Relaxed structures: P-43m Cu3VS4(100) on P6/mmm Li3N(10-10)

2 cells of Cu3VS4(100) on 4 of Li3N(10-10), with [011] along [1-210]; the film is strained by +2.0% and −4.4% in the plane and +0.7% along its normal. The learned potential PET-MAD placed the film on the substrate, for up to three pairs of terminations. DFT then relaxed up to 6 Å on each side of the interface, with the rest of the substrate held and the rest of the film rigid, and the same atoms of each slab alone.

The interface (30 Cu, 96 Li, 32 N, 40 S and 10 V atoms), relaxed in r2SCAN+rVV10:
208
Lattice="7.2212 0 0 0 7.7063 0 0 0 64" pbc="T T F"
Li 0.003 1.922 6.521
Li 3.613 1.922 6.521
Li 0.003 5.775 6.521
Li 3.613 5.775 6.521
Li 1.809 -0.001 7.521
Li 5.42 -0.001 7.521
Li 1.809 3.852 7.521
Li 5.42 3.852 7.521
N 1.805 1.925 7.574
N 5.415 1.925 7.574
N 1.805 5.778 7.574
N 5.415 5.778 7.574
Li 3.607 1.924 8.611
Li 7.218 1.924 8.611
Li 3.607 5.777 8.611
Li 7.218 5.777 8.611
Li 1.799 1.928 9.633
Li 5.41 1.928 9.633
Li 1.799 5.781 9.633
Li 5.41 5.781 9.633
Li 0.001 0.002 10.674
Li 3.611 0.002 10.674
N -0.001 1.928 10.673
N 3.61 1.928 10.673
Li 0.001 3.855 10.674
Li 3.611 3.855 10.674
N -0.001 5.781 10.673
N 3.61 5.781 10.673
Li 1.805 1.927 11.699
Li 5.416 1.927 11.699
Li 1.805 5.78 11.699
Li 5.416 5.78 11.699
Li 0 1.927 12.742
Li 3.611 1.927 12.742
Li 0 5.78 12.742
Li 3.611 5.78 12.742
Li 1.805 0 13.784
Li 5.416 0 13.784
N 1.805 1.927 13.784
N 5.416 1.927 13.784
Li 1.805 3.853 13.784
Li 5.416 3.853 13.784
N 1.805 5.78 13.784
N 5.416 5.78 13.784
Li 0 1.927 14.826
Li 3.611 1.927 14.826
Li 0 5.78 14.826
Li 3.611 5.78 14.826
Li 1.805 1.927 15.869
Li 5.416 1.927 15.869
Li 1.805 5.78 15.869
Li 5.416 5.78 15.869
Li 0 0 16.911
Li 3.611 0 16.911
N 0 1.927 16.911
N 3.611 1.927 16.911
Li 0 3.853 16.911
Li 3.611 3.853 16.911
N 0 5.78 16.911
N 3.611 5.78 16.911
Li 1.805 1.927 17.953
Li 5.416 1.927 17.953
Li 1.805 5.78 17.953
Li 5.416 5.78 17.953
Li 0 1.927 18.995
Li 3.611 1.927 18.995
Li 0 5.78 18.995
Li 3.611 5.78 18.995
Li 1.805 0 20.038
Li 5.416 0 20.038
N 1.805 1.927 20.038
N 5.416 1.927 20.038
Li 1.805 3.853 20.038
Li 5.416 3.853 20.038
N 1.805 5.78 20.038
N 5.416 5.78 20.038
Li 0 1.927 21.08
Li 3.611 1.927 21.08
Li 0 5.78 21.08
Li 3.611 5.78 21.08
Li 1.805 1.927 22.122
Li 5.416 1.927 22.122
Li 1.805 5.78 22.122
Li 5.416 5.78 22.122
Li 0 0 23.165
Li 3.611 0 23.165
N 0 1.927 23.165
N 3.611 1.927 23.165
Li 0 3.853 23.165
Li 3.611 3.853 23.165
N 0 5.78 23.165
N 3.611 5.78 23.165
Li 1.805 1.927 24.207
Li 5.416 1.927 24.207
Li 1.805 5.78 24.207
Li 5.416 5.78 24.207
Li 0 1.927 25.249
Li 3.611 1.927 25.249
Li 0 5.78 25.249
Li 3.611 5.78 25.249
Li 5.46 3.851 26.245
Li 1.838 0.002 26.321
Li 5.395 0.003 26.305
N 1.807 1.931 26.28
N 5.406 1.937 26.284
Li 1.756 3.851 26.288
N 1.807 5.774 26.264
N 5.419 5.771 26.26
Li 3.616 5.618 27.292
Li 0.006 5.889 27.308
Li 0.104 1.945 27.369
Li 3.51 2.021 27.352
Li 5.442 2.008 28.304
Li 5.436 5.628 28.345
Li 1.807 5.699 28.354
Li 1.785 1.93 28.82
Li 3.774 7.572 29.055
N 3.631 5.699 29.294
N 0.006 5.847 29.315
N 3.725 1.849 29.386
N 7.119 1.994 29.407
Li 7.177 0.037 29.489
Li 7.184 3.949 29.553
Li 3.573 3.827 29.743
Li 5.452 1.939 30.464
Li 1.865 5.925 30.474
Li 5.398 5.875 30.483
Cu 3.15 1.142 30.968
Li 0.657 2.062 31.149
S 5.526 0.143 32.271
S 1.917 4.001 32.286
S 5.65 3.976 32.252
S 1.864 0.163 32.398
Cu 5.591 2.065 33.529
Cu 5.569 5.921 33.511
V 3.755 0.158 33.594
Cu 1.995 2.136 33.622
V 0.151 4.003 33.609
Cu 1.972 5.882 33.579
S 3.81 1.93 34.904
S 0.154 2.221 34.913
S 0.14 5.803 34.883
S 3.781 6.056 34.877
Cu 3.777 0.128 36.286
Cu 0.156 4.022 36.296
S 1.984 0.15 37.689
S 5.557 0.152 37.69
S 1.946 4.005 37.69
S 5.595 4.003 37.689
Cu 1.964 2.075 38.915
Cu 5.573 2.078 38.919
Cu 1.962 5.931 38.919
Cu 5.575 5.929 38.915
V 3.77 0.149 38.984
V 0.159 4.002 38.984
S 3.766 1.944 40.265
S 0.159 2.21 40.266
S 0.155 5.797 40.265
S 3.769 6.063 40.266
Cu 3.77 0.15 41.663
Cu 0.159 4.003 41.663
S 1.984 0.15 43.066
S 5.557 0.152 43.067
S 1.946 4.005 43.067
S 5.595 4.003 43.066
Cu 1.964 2.075 44.292
Cu 5.573 2.078 44.296
Cu 1.962 5.931 44.296
Cu 5.575 5.929 44.292
V 3.77 0.149 44.361
V 0.159 4.002 44.361
S 3.766 1.944 45.642
S 0.159 2.21 45.642
S 0.155 5.797 45.642
S 3.769 6.063 45.642
Cu 3.77 0.15 47.04
Cu 0.159 4.003 47.04
S 1.984 0.15 48.443
S 5.557 0.152 48.444
S 1.946 4.005 48.444
S 5.595 4.003 48.443
V 3.77 0.149 49.737
Cu 1.964 2.075 49.669
Cu 5.573 2.078 49.673
V 0.159 4.002 49.737
Cu 1.962 5.931 49.673
Cu 5.575 5.929 49.669
S 3.766 1.944 51.019
S 0.159 2.21 51.02
S 0.155 5.797 51.019
S 3.769 6.063 51.02
Cu 3.771 0.152 52.434
Cu 0.155 4.005 52.398
S 1.983 0.149 53.843
S 5.559 0.147 53.84
S 1.946 4.004 53.798
S 5.593 4 53.801
Cu 2.004 2.102 55.047
Cu 5.544 2.094 55.048
Cu 5.539 5.906 55.045
V 0.16 4 55.061
Cu 2.002 5.905 55.051
V 3.771 0.148 55.164
S 3.77 1.904 56.423
S 0.162 2.174 56.387
S 0.156 5.831 56.383
S 3.77 6.098 56.426
Cu 0.147 4.002 57.551

The strained slab of P-43m Cu3VS4(100) alone (30 Cu, 40 S and 10 V atoms), relaxed in r2SCAN+rVV10:
80
Lattice="7.2212 0 0 0 7.7063 0 0 0 38.4" pbc="T T F"
S 2.047 0.125 6.575
S 5.521 0.123 6.571
S 1.911 3.979 6.562
S 5.664 3.976 6.558
V 3.785 0.124 7.849
Cu 1.942 2.012 7.809
Cu 5.632 2.009 7.804
Cu 1.939 5.946 7.81
Cu 5.629 5.943 7.806
V 0.175 3.977 7.898
Cu 3.79 3.979 7.889
S 3.787 1.927 9.18
S 0.175 2.181 9.188
S 0.173 5.773 9.189
S 3.785 6.028 9.18
Cu 3.787 0.125 10.588
Cu 0.176 3.976 10.579
S 2 0.121 11.975
S 5.573 0.123 11.976
S 1.962 3.977 11.976
S 5.61 3.975 11.975
Cu 1.98 2.047 13.201
Cu 5.588 2.049 13.205
Cu 1.978 5.902 13.205
Cu 5.59 5.9 13.201
V 3.786 0.121 13.27
V 0.175 3.974 13.27
S 3.781 1.916 14.551
S 0.174 2.181 14.552
S 0.171 5.769 14.551
S 3.785 6.034 14.552
Cu 3.785 0.121 15.949
Cu 0.175 3.974 15.949
S 2 0.121 17.352
S 5.573 0.123 17.353
S 1.962 3.977 17.353
S 5.61 3.975 17.352
V 3.786 0.121 18.646
Cu 1.98 2.047 18.578
Cu 5.588 2.049 18.582
V 0.175 3.974 18.646
Cu 1.978 5.902 18.582
Cu 5.59 5.9 18.578
S 3.781 1.916 19.928
S 0.174 2.181 19.928
S 0.171 5.769 19.928
S 3.785 6.034 19.928
Cu 3.785 0.121 21.326
Cu 0.175 3.974 21.326
S 2 0.121 22.729
S 5.573 0.123 22.73
S 1.962 3.977 22.73
S 5.61 3.975 22.729
V 3.786 0.121 24.023
Cu 1.98 2.047 23.954
Cu 5.588 2.049 23.959
V 0.175 3.974 24.023
Cu 1.978 5.902 23.959
Cu 5.59 5.9 23.954
S 3.781 1.916 25.305
S 0.174 2.181 25.305
S 0.171 5.769 25.305
S 3.785 6.034 25.305
Cu 3.786 0.123 26.72
Cu 0.171 3.976 26.684
S 1.998 0.121 28.129
S 5.574 0.118 28.125
S 1.961 3.975 28.084
S 5.609 3.972 28.087
Cu 2.02 2.073 29.332
Cu 5.559 2.065 29.334
V 0.176 3.972 29.347
Cu 2.018 5.876 29.337
Cu 5.554 5.877 29.331
V 3.787 0.119 29.45
S 3.785 1.875 30.709
S 0.178 2.145 30.673
S 0.172 5.802 30.669
S 3.785 6.07 30.712
Cu 0.163 3.974 31.837
